Relaxed structures: P63/mmc Ru(0001) on Pnma BaBr2(001)

13 cells of Ru(0001) on 2 of BaBr2(001), with [7-5-20] along [1-10]; the film is strained by +1.5% and −2.2% in the plane and +0.4% along its normal. The learned potential PET-MAD placed the film on the substrate, for up to three pairs of terminations. DFT then relaxed up to 6 Å on each side of the interface, with the rest of the substrate held and the rest of the film rigid, and the same atoms of each slab alone.

The interface (Ba16Br32Ru78), relaxed in r2SCAN+rVV10:
126
Lattice="4.9392 8.2412 0 -4.9392 8.2412 0 0 0 44.8" pbc="T T F"
Br -1.239 8.108 6.865
Br 3.7 8.108 6.865
Br 1.228 2.95 7.635
Ba -3.71 6.218 7.622
Ba 1.229 6.218 7.622
Br 1.228 11.191 7.635
Br -1.238 5.208 9.324
Br -1.238 13.449 9.324
Ba -1.247 10.242 9.602
Ba 3.692 10.242 9.602
Br -3.71 8 10.297
Br 1.23 8 10.297
Br 1.235 3.889 11.846
Br 1.235 12.13 11.846
Ba -1.235 6.171 12.361
Ba -1.235 14.412 12.361
Br -1.235 9.427 12.847
Br 3.704 9.427 12.847
Br -3.704 7.056 14.231
Br 1.235 7.056 14.231
Ba 1.235 2.07 14.717
Ba 1.235 10.311 14.717
Br -1.235 4.352 15.232
Br -1.235 12.593 15.232
Br -1.235 8.473 16.808
Br 3.704 8.473 16.808
Ba -3.704 6.191 17.323
Ba 1.235 6.191 17.323
Br 1.235 2.935 17.808
Br 1.235 11.176 17.808
Br -1.235 5.306 19.193
Br -1.235 13.547 19.193
Ba -1.235 10.292 19.679
Ba 3.704 10.292 19.679
Br -3.704 8.01 20.194
Br 1.235 8.01 20.194
Br 1.25 3.935 21.682
Br 1.237 12.163 21.703
Ba -1.236 6.213 22.309
Ba -1.214 14.389 22.338
Br 3.719 9.29 22.682
Br -1.257 9.359 22.726
Ba 1.195 2.099 24.442
Ba 1.262 10.214 24.414
Br 1.248 6.864 24.537
Br -3.746 7.044 24.545
Br -1.295 4.209 24.801
Br -1.148 12.461 25.031
Ru -0.775 4.307 27.395
Ru 1.133 6.245 27.39
Ru -1.529 6.886 27.448
Ru -4.182 7.506 27.382
Ru 3.059 8.152 27.434
Ru -0.41 11.271 27.425
Ru -1.165 13.826 27.431
Ru -0.041 1.781 27.473
Ru 1.899 3.668 27.458
Ru 0.349 8.772 27.465
Ru -2.253 9.391 27.462
Ru 2.289 10.632 27.478
Ru 1.537 13.194 27.464
Ru -1.147 2.822 29.513
Ru 0.745 4.729 29.457
Ru -1.92 5.358 29.489
Ru 2.641 6.624 29.469
Ru -0.023 7.244 29.477
Ru -2.68 7.894 29.476
Ru 4.54 8.514 29.47
Ru 1.895 9.155 29.494
Ru -0.769 9.791 29.488
Ru -3.431 10.433 29.506
Ru 1.124 11.704 29.499
Ru -1.539 12.333 29.508
Ru 0.358 14.229 29.463
Ru -0.008 1.776 31.621
Ru 1.885 3.689 31.616
Ru -0.764 4.324 31.615
Ru 1.137 6.22 31.62
Ru -1.53 6.853 31.615
Ru -4.187 7.483 31.613
Ru 3.033 8.115 31.624
Ru 0.369 8.748 31.621
Ru -2.289 9.386 31.63
Ru 2.267 10.658 31.625
Ru -0.387 11.292 31.617
Ru 1.512 13.199 31.624
Ru -1.15 13.83 31.611
Ru -1.159 2.813 33.767
Ru 0.741 4.714 33.767
Ru -1.919 5.348 33.767
Ru 2.641 6.616 33.767
Ru -0.019 7.25 33.767
Ru -2.679 7.884 33.767
Ru 4.54 8.518 33.767
Ru 1.881 9.152 33.767
Ru -0.779 9.786 33.767
Ru -3.438 10.42 33.767
Ru 1.121 11.688 33.767
Ru -1.539 12.322 33.767
Ru 0.361 14.223 33.767
Ru -0.009 1.769 35.921
Ru 1.891 3.671 35.921
Ru -0.769 4.305 35.921
Ru 1.131 6.207 35.921
Ru -1.529 6.841 35.921
Ru -4.188 7.475 35.921
Ru 3.03 8.109 35.921
Ru 0.371 8.743 35.921
Ru -2.289 9.377 35.921
Ru 2.271 10.645 35.921
Ru -0.389 11.278 35.921
Ru 1.511 13.18 35.921
Ru -1.149 13.814 35.921
Ru -1.166 2.809 37.98
Ru 0.734 4.711 37.98
Ru -1.926 5.345 37.98
Ru 2.634 6.613 37.98
Ru -0.026 7.247 37.98
Ru -2.686 7.881 37.98
Ru 4.533 8.515 37.98
Ru 1.874 9.149 37.98
Ru -0.786 9.783 37.98
Ru -3.446 10.417 37.98
Ru 1.114 11.684 37.98
Ru -1.546 12.318 37.98
Ru 0.354 14.22 37.98

The strained slab of P63/mmc Ru(0001) alone (Ru78), relaxed in r2SCAN+rVV10:
78
Lattice="4.9392 8.2412 0 -4.9392 8.2412 0 0 0 24" pbc="T T F"
Ru -0.006 1.796 6.739
Ru 1.893 3.698 6.739
Ru -0.766 4.332 6.739
Ru 1.133 6.234 6.739
Ru -1.526 6.867 6.739
Ru -4.186 7.502 6.739
Ru 3.033 8.135 6.739
Ru 0.373 8.769 6.739
Ru -2.286 9.403 6.739
Ru 2.273 10.671 6.739
Ru -0.386 11.305 6.739
Ru 1.513 13.207 6.739
Ru -1.146 13.841 6.739
Ru -1.157 2.83 8.782
Ru 0.742 4.732 8.782
Ru -1.917 5.366 8.782
Ru 2.642 6.634 8.782
Ru -0.017 7.268 8.782
Ru -2.677 7.902 8.782
Ru 4.542 8.536 8.782
Ru 1.882 9.17 8.782
Ru -0.777 9.804 8.782
Ru -3.437 10.438 8.782
Ru 1.122 11.706 8.782
Ru -1.537 12.339 8.782
Ru 0.362 14.241 8.782
Ru -0.01 1.796 10.914
Ru 1.89 3.698 10.914
Ru -0.769 4.332 10.914
Ru 1.13 6.233 10.914
Ru -1.529 6.867 10.914
Ru -4.189 7.501 10.914
Ru 3.03 8.135 10.914
Ru 0.37 8.769 10.914
Ru -2.289 9.403 10.914
Ru 2.27 10.671 10.914
Ru -0.389 11.305 10.914
Ru 1.51 13.207 10.914
Ru -1.149 13.841 10.914
Ru -1.161 2.827 13.061
Ru 0.739 4.729 13.061
Ru -1.921 5.363 13.061
Ru 2.639 6.63 13.061
Ru -0.021 7.264 13.061
Ru -2.68 7.898 13.061
Ru 4.538 8.532 13.061
Ru 1.879 9.166 13.061
Ru -0.781 9.8 13.061
Ru -3.44 10.434 13.061
Ru 1.119 11.702 13.061
Ru -1.541 12.336 13.061
Ru 0.359 14.238 13.061
Ru -0.011 1.784 15.214
Ru 1.889 3.685 15.214
Ru -0.771 4.319 15.214
Ru 1.129 6.221 15.214
Ru -1.531 6.855 15.214
Ru -4.19 7.489 15.214
Ru 3.029 8.123 15.214
Ru 0.369 8.757 15.214
Ru -2.291 9.391 15.214
Ru 2.269 10.659 15.214
Ru -0.391 11.293 15.214
Ru 1.509 13.195 15.214
Ru -1.151 13.829 15.214
Ru -1.168 2.824 17.274
Ru 0.732 4.725 17.274
Ru -1.928 5.359 17.274
Ru 2.632 6.627 17.274
Ru -0.028 7.261 17.274
Ru -2.688 7.895 17.274
Ru 4.531 8.529 17.274
Ru 1.872 9.163 17.274
Ru -0.788 9.797 17.274
Ru -3.447 10.431 17.274
Ru 1.112 11.699 17.274
Ru -1.548 12.333 17.274
Ru 0.352 14.235 17.274
